Relaxed structures: I-42d ZnSnP2(110) on Pm-3m BaSnO3(110)

1 cell of ZnSnP2(110) on 2 of BaSnO3(110), with [1-1-1] along [1-11]; the film is strained by +3.6% and +3.3% in the plane and −1.8% along its normal. The learned potential PET-MAD placed the film on the substrate, for up to three pairs of terminations. DFT then relaxed up to 6 Å on each side of the interface, with the rest of the substrate held and the rest of the film rigid, and the same atoms of each slab alone.

The interface (14 Ba, 42 O, 24 P, 26 Sn and 12 Zn atoms), relaxed in r2SCAN+rVV10:
118
Lattice="4.1233 5.8312 0 -4.1233 5.8312 0 0 0 56" pbc="T T F"
O -2.061 4.471 6.67
O 2.063 4.471 6.67
Ba 0.001 5.684 7.678
Ba 0.001 11.515 7.678
O 0.001 2.621 7.822
O 0.001 8.452 7.822
Sn -2.06 2.974 7.919
Sn 2.063 2.974 7.919
O -2.061 7.136 9.118
O 2.062 7.136 9.118
O -2.065 4.23 9.49
O 2.058 4.23 9.49
O -0.001 0.017 10.749
O -0.001 5.848 10.749
Ba -0.003 2.889 10.8
Sn -2.062 5.826 10.753
Sn 2.061 5.826 10.753
Ba -0.002 8.72 10.8
O -2.062 4.373 12.222
O 2.062 4.373 12.222
O -2.062 7.289 12.222
O 2.062 7.289 12.222
Ba 0 0 13.68
Sn -2.062 2.916 13.68
O 0 2.916 13.68
Sn 2.062 2.916 13.68
Ba 0 5.831 13.68
O 0 8.747 13.68
O -2.062 4.373 15.138
O 2.062 4.373 15.138
O -2.062 7.289 15.138
O 2.062 7.289 15.138
O 0 0 16.596
Ba 0 2.916 16.596
Sn -2.062 5.831 16.596
O 0 5.831 16.596
Sn 2.062 5.831 16.596
Ba 0 8.747 16.596
O -2.062 4.373 18.053
O 2.062 4.373 18.053
O -2.062 7.289 18.053
O 2.062 7.289 18.053
Ba 0 0 19.511
Sn -2.062 2.916 19.511
O 0 2.916 19.511
Sn 2.062 2.916 19.511
Ba 0 5.831 19.511
O 0 8.747 19.511
O -2.062 4.373 20.969
O 2.062 4.373 20.969
O -2.062 7.289 20.969
O 2.062 7.289 20.969
Ba -0.007 2.906 22.391
Sn -2.06 5.826 22.435
O -0.001 5.771 22.4
Sn 2.062 5.833 22.432
Ba 0.004 8.758 22.399
O 0.002 0.057 22.468
O -2.133 4.358 23.875
O 2.136 4.376 23.876
O -1.9 7.271 23.91
O 1.897 7.289 23.888
O 0.003 2.578 25.056
Sn -2.014 2.91 25.34
Sn 2.013 2.926 25.307
Ba 0.01 5.921 25.316
Ba 0.032 11.582 25.507
O -0.017 8.868 25.646
O 1.475 4.298 26.675
O -1.537 4.375 26.662
P 2.148 7.408 27.667
P -2.073 7.52 27.743
Sn -0.044 3.316 27.811
Zn 0.085 8.569 27.88
P -0.109 10.317 29.473
Sn -2.11 5.875 29.622
Zn 2.088 5.938 29.56
P 0.086 4.658 29.867
P 2.143 7.448 31.449
Sn -0.028 8.837 31.546
Zn -0.017 3.02 31.597
P -2.186 7.439 31.632
P -0.107 4.531 33.424
Sn 2.041 5.942 33.505
Zn -2.083 5.96 33.506
P 0.065 10.363 33.587
P -1.998 7.448 35.38
Sn -0.021 3.029 35.46
P 1.956 7.445 35.541
Zn -0.02 8.873 35.462
P -0.108 10.362 37.335
Sn -2.083 5.942 37.416
Zn 2.04 5.96 37.416
P 0.065 4.532 37.498
P 2.125 7.448 39.291
Zn -0.02 3.042 39.372
Sn -0.021 8.86 39.371
P -2.168 7.445 39.452
P -0.107 4.531 41.245
Sn 2.041 5.942 41.326
Zn -2.083 5.96 41.327
P 0.065 10.363 41.408
P -1.998 7.448 43.202
Sn -0.021 3.029 43.282
Zn -0.02 8.873 43.283
P 1.956 7.445 43.363
P -0.105 10.349 45.147
Sn -2.088 5.944 45.234
Zn 2.046 5.952 45.221
P 0.057 4.517 45.334
P 2.15 7.483 47.122
Sn -0.016 8.84 47.206
Zn -0.009 3.093 47.301
P -2.179 7.458 47.284
Zn -2.014 5.596 48.726
Sn 1.956 5.572 48.72
P -0.088 4.393 49.324
P 0.026 10.291 49.272

The strained slab of I-42d ZnSnP2(110) alone (24 P, 12 Sn and 12 Zn atoms), relaxed in r2SCAN+rVV10:
48
Lattice="4.1233 5.8312 0 -4.1233 5.8312 0 0 0 35.84" pbc="T T F"
P 1.964 7.294 6.993
P -2.027 7.37 7.047
Sn -0.111 2.633 7.623
Zn 0.043 8.481 7.623
Zn 2.065 5.998 9.019
P -0.114 10.356 9.033
Sn -2.085 5.914 9.103
P 0.09 4.569 9.19
P 2.117 7.426 10.979
Zn -0.014 3.023 11.088
Sn -0.031 8.845 11.084
P -2.169 7.42 11.163
P -0.111 4.52 12.949
Zn -2.086 5.949 13.031
Sn 2.038 5.932 13.03
P 0.061 10.352 13.113
P -2.001 7.438 14.906
Sn -0.024 3.018 14.986
Zn -0.023 8.863 14.987
P 1.952 7.435 15.067
Sn -2.086 5.932 16.941
Zn 2.037 5.949 16.942
P -0.111 10.351 16.86
P 0.061 4.521 17.023
P 2.122 7.438 18.817
Zn -0.023 3.031 18.898
Sn -0.024 8.849 18.896
P -2.171 7.435 18.977
P -0.111 4.52 20.771
Zn -2.086 5.949 20.852
Sn 2.038 5.932 20.852
P 0.061 10.352 20.934
P -2.001 7.438 22.727
Sn -0.024 3.018 22.807
Zn -0.023 8.863 22.808
P 1.952 7.435 22.888
Zn 2.042 5.941 24.747
P -0.108 10.339 24.673
Sn -2.091 5.934 24.759
P 0.054 4.506 24.86
P 2.147 7.473 26.648
Sn -0.019 8.829 26.732
Zn -0.013 3.082 26.827
P -2.182 7.448 26.809
Sn 1.953 5.561 28.245
Zn -2.017 5.585 28.252
P -0.091 4.383 28.85
P 0.023 10.28 28.797
